Relaxed structures from a DFT study of SiF2 adsorbed on amorphous HfO2 with 6.7 OH per nm²

They can include metastable forms and reference structures, such as a clean host or a free molecule. Learned potentials proposed many of the starting structures, and made any amorphous part.

A slab (F2H14Hf28O63Si), relaxed in r2SCAN+rVV10 with the first 49 atoms held:
108
Lattice="11.0452 0 0 -0.3012 10.8186 0 0 0 30" pbc="T T F"
H 3.936 6.808 5
O 4.146 7.473 5.655
H 0.503 1.544 6.021
H 2.618 3.776 6.006
O 1.034 0.885 6.479
O 1.971 3.436 6.627
H 6.892 8.544 6.691
O 1.544 9.102 6.869
O 9.528 8.735 7.066
Hf 3.057 7.979 7.209
H 4.377 10.627 7.22
O 2.018 6.307 7.3
O 4.565 9.685 7.311
O 6.901 8.257 7.61
Hf -0.088 9.996 7.559
O 10.165 4.413 7.75
Hf 2.333 1.742 7.914
O 4.261 1.958 7.916
Hf 1.026 4.792 7.981
H 6.879 6.044 7.958
O 9.872 0.572 8.287
O 6.962 5.309 8.578
O 7.571 2.533 8.751
Hf 8.725 8.243 8.782
O 1.72 0.124 8.932
Hf 5.617 9.168 9.042
O 1.548 3.061 9.13
Hf 8.717 4.309 9.109
O 3.958 7.954 9.117
Hf 5.618 2.347 9.356
O 9.403 6.454 9.389
O 10.53 9.066 9.431
O 5.564 0.263 9.567
Hf 8.797 1.012 9.78
O 7.66 9.826 9.836
O 0.983 5.385 9.872
O 5.046 4.194 9.951
O 6.887 7.56 9.973
O 9.74 2.813 10.215
Hf 6.206 5.764 10.69
O 1.466 8.172 10.661
Hf 0.733 10.249 10.7
Hf -0.152 6.857 10.828
Hf 0.517 3.438 10.92
O 7.726 4.499 10.956
O 4.279 2.079 11.061
O 6.846 1.814 11.203
Hf 3.387 7.977 11.179
O 5.192 9.052 11.168
O 9.97 0.176 11.246
O 0.999 1.491 11.347
O 4.185 6.12 11.317
O 2.802 10.171 11.538
Hf 5.16 0.301 11.632
O 10.303 5.054 11.623
Hf 4.025 4.002 11.739
Hf 7.378 8.698 11.742
O 9.41 8.1 11.781
O 2.089 3.918 12.172
O 6.736 6.888 12.457
O 6.692 10.464 12.487
Hf 7.485 3.125 12.612
O 5.77 4.234 12.585
O 0.437 9.911 12.702
Hf 10.781 1.056 12.984
O 0.39 6.872 12.978
O 8.858 1.717 13.232
O -0.083 3.152 13.212
O 3.034 8.111 13.281
O 4.436 0.191 13.515
Hf 10.22 5.138 13.606
Hf 10.141 8.603 13.74
Hf 2.257 10.103 13.73
O 8.277 4.697 13.796
H 5.741 4.913 13.83
O 7.936 8.768 13.829
Hf 7.914 0.133 14.143
O 1.574 1.193 14.08
O 6.591 1.885 14.137
Hf 1.888 3.262 14.084
O 3.912 2.843 14.268
Hf 7.405 6.705 14.376
O 9.623 10.525 14.383
Hf 1.865 6.93 14.496
O 9.437 6.835 14.569
O 5.791 5.378 14.75
O 0.846 4.997 14.821
O 1.003 8.77 14.835
Hf 4.954 1.3 15.108
Hf 4.221 4.59 15.739
O 3.152 10.647 15.691
O 6.234 10.662 15.685
O 6.638 7.646 15.956
H 6.141 9.732 15.973
O 2.734 6.005 16.105
O 2.192 3.602 16.301
O 0.441 6.689 16.467
H 2.625 10.537 16.485
H 6.126 7.115 16.585
O 4.874 2.702 16.665
Si 1.216 5.17 16.665
F 10.923 4.258 16.94
H 2.154 2.936 16.998
H 0.658 7.338 17.141
H 5.279 2.9 17.515
O 4.934 5.312 17.463
H 4.374 5.877 18.005
F 1.681 5.213 18.222

A slab (F2H14Hf28O63Si), relaxed in r2SCAN+rVV10 with the first 49 atoms held:
108
Lattice="11.0452 0 0 -0.3012 10.8186 0 0 0 30" pbc="T T F"
H 3.936 6.808 5
O 4.146 7.473 5.655
H 0.503 1.544 6.021
H 2.618 3.776 6.006
O 1.034 0.885 6.479
O 1.971 3.436 6.627
H 6.892 8.544 6.691
O 1.544 9.102 6.869
O 9.528 8.735 7.066
Hf 3.057 7.979 7.209
H 4.377 10.627 7.22
O 2.018 6.307 7.3
O 4.565 9.685 7.311
O 6.901 8.257 7.61
Hf -0.088 9.996 7.559
O 10.165 4.413 7.75
Hf 2.333 1.742 7.914
O 4.261 1.958 7.916
Hf 1.026 4.792 7.981
H 6.879 6.044 7.958
O 9.872 0.572 8.287
O 6.962 5.309 8.578
O 7.571 2.533 8.751
Hf 8.725 8.243 8.782
O 1.72 0.124 8.932
Hf 5.617 9.168 9.042
O 1.548 3.061 9.13
Hf 8.717 4.309 9.109
O 3.958 7.954 9.117
Hf 5.618 2.347 9.356
O 9.403 6.454 9.389
O 10.53 9.066 9.431
O 5.564 0.263 9.567
Hf 8.797 1.012 9.78
O 7.66 9.826 9.836
O 0.983 5.385 9.872
O 5.046 4.194 9.951
O 6.887 7.56 9.973
O 9.74 2.813 10.215
Hf 6.206 5.764 10.69
O 1.466 8.172 10.661
Hf 0.733 10.249 10.7
Hf -0.152 6.857 10.828
Hf 0.517 3.438 10.92
O 7.726 4.499 10.956
O 4.279 2.079 11.061
O 6.846 1.814 11.203
Hf 3.387 7.977 11.179
O 5.192 9.052 11.168
O 10.146 0.235 11.053
O 1.075 1.554 11.432
O 4.138 6.101 11.353
Hf 5.148 0.269 11.636
Hf 3.988 3.969 11.647
O 10.321 5.02 11.619
O 2.801 10.132 11.587
O 9.373 7.967 11.8
Hf 7.392 8.752 11.828
O 2.13 4.03 12.386
O 6.699 6.866 12.486
Hf 7.425 3.091 12.642
O 5.644 4.176 12.629
O 6.497 10.435 12.618
O 0.388 9.903 12.711
Hf 10.694 0.964 12.949
O 0.441 6.807 12.954
O 8.827 1.69 13.125
O 10.947 3.115 13.283
O 3.032 8.089 13.313
O 4.277 0.422 13.485
Hf 10.173 5.125 13.597
Hf 9.96 8.739 13.72
Hf 2.223 10.129 13.723
O 8.252 4.662 13.793
H 5.673 4.801 13.898
O 7.81 8.686 14.004
Hf 8.021 0.074 14.122
O 1.537 1.145 14.107
O 6.58 1.924 14.202
Hf 1.783 3.101 14.204
Hf 7.404 6.673 14.405
Hf 1.758 7.036 14.418
O 9.443 6.822 14.573
O 3.822 2.907 14.684
O 9.677 10.598 14.677
O 5.79 5.235 14.832
O 0.974 8.775 14.858
O 0.599 4.985 15.018
Hf 5.011 1.199 15.142
O 2.869 5.348 15.306
O 3.18 10.524 15.66
O 6.189 10.571 15.656
H 6.087 9.645 15.938
Hf 4.488 4.438 16.081
O 6.675 7.465 16.08
O 1.52 3.242 16.302
Si 1.478 5.029 16.528
H 2.755 10.215 16.463
O 1.509 6.779 16.598
H 6.255 6.882 16.731
O 4.992 2.508 16.878
H 1.861 2.691 17.011
H 0.749 7.193 17.019
H 5.593 2.478 17.627
F 2.794 4.776 17.633
F 0.3 4.934 17.632
O 5.44 5.328 17.57
H 5.153 5.528 18.461

A slab (F2H14Hf28O63Si), relaxed in r2SCAN+rVV10 with the first 49 atoms held:
108
Lattice="11.0452 0 0 -0.3012 10.8186 0 0 0 30" pbc="T T F"
H 3.936 6.808 5
O 4.146 7.473 5.655
H 0.503 1.544 6.021
H 2.618 3.776 6.006
O 1.034 0.885 6.479
O 1.971 3.436 6.627
H 6.892 8.544 6.691
O 1.544 9.102 6.869
O 9.528 8.735 7.066
Hf 3.057 7.979 7.209
H 4.377 10.627 7.22
O 2.018 6.307 7.3
O 4.565 9.685 7.311
O 6.901 8.257 7.61
Hf -0.088 9.996 7.559
O 10.165 4.413 7.75
Hf 2.333 1.742 7.914
O 4.261 1.958 7.916
Hf 1.026 4.792 7.981
H 6.879 6.044 7.958
O 9.872 0.572 8.287
O 6.962 5.309 8.578
O 7.571 2.533 8.751
Hf 8.725 8.243 8.782
O 1.72 0.124 8.932
Hf 5.617 9.168 9.042
O 1.548 3.061 9.13
Hf 8.717 4.309 9.109
O 3.958 7.954 9.117
Hf 5.618 2.347 9.356
O 9.403 6.454 9.389
O 10.53 9.066 9.431
O 5.564 0.263 9.567
Hf 8.797 1.012 9.78
O 7.66 9.826 9.836
O 0.983 5.385 9.872
O 5.046 4.194 9.951
O 6.887 7.56 9.973
O 9.74 2.813 10.215
Hf 6.206 5.764 10.69
O 1.466 8.172 10.661
Hf 0.733 10.249 10.7
Hf -0.152 6.857 10.828
Hf 0.517 3.438 10.92
O 7.726 4.499 10.956
O 4.279 2.079 11.061
O 6.846 1.814 11.203
Hf 3.387 7.977 11.179
O 5.192 9.052 11.168
O 9.958 0.162 11.261
O 0.983 1.479 11.336
O 4.175 6.113 11.335
Hf 5.153 0.299 11.637
O 10.296 5.041 11.597
O 2.798 10.174 11.552
Hf 7.386 8.706 11.739
Hf 4.037 3.996 11.769
O 9.407 8.089 11.783
O 2.095 3.909 12.153
O 6.73 6.89 12.463
O 6.685 10.463 12.489
Hf 7.476 3.128 12.613
O 5.777 4.259 12.618
O 0.45 9.898 12.729
O 0.387 6.877 12.926
Hf 10.784 1.058 12.986
O -0.073 3.153 13.213
O 3.01 8.1 13.244
O 8.858 1.727 13.26
O 4.424 0.167 13.531
Hf 10.221 5.159 13.581
Hf 10.152 8.594 13.748
O 8.273 4.701 13.808
O 7.953 8.77 13.813
Hf 2.249 10.085 13.764
H 5.777 4.851 13.982
Hf 7.912 0.131 14.142
O 1.573 1.22 14.05
O 6.561 1.874 14.093
Hf 1.851 3.314 14.138
O 3.211 5.194 14.08
O 3.914 2.875 14.278
Hf 7.4 6.694 14.358
Hf 1.925 6.808 14.397
O 9.63 10.521 14.392
O 9.438 6.84 14.615
O 0.748 5.05 14.808
O 5.855 5.294 14.897
O 0.993 8.615 14.871
Hf 4.928 1.337 15.09
O 3.117 10.683 15.703
O 6.238 10.706 15.696
Hf 4.121 4.661 15.845
O 6.604 7.744 15.869
H 6.149 9.771 15.969
O 2.327 3.471 16.179
O 3.021 6.482 16.191
H 5.968 7.324 16.46
H 2.549 10.684 16.478
O 5.046 2.821 16.621
H 1.702 3.933 16.747
H 3.036 6.907 17.061
H 6.339 5.43 17.448
O 5.401 5.639 17.449
H 5.176 2.754 17.57
F 3.416 4.624 18.187
F 3.756 6.984 18.794
Si 4.579 5.568 19.04
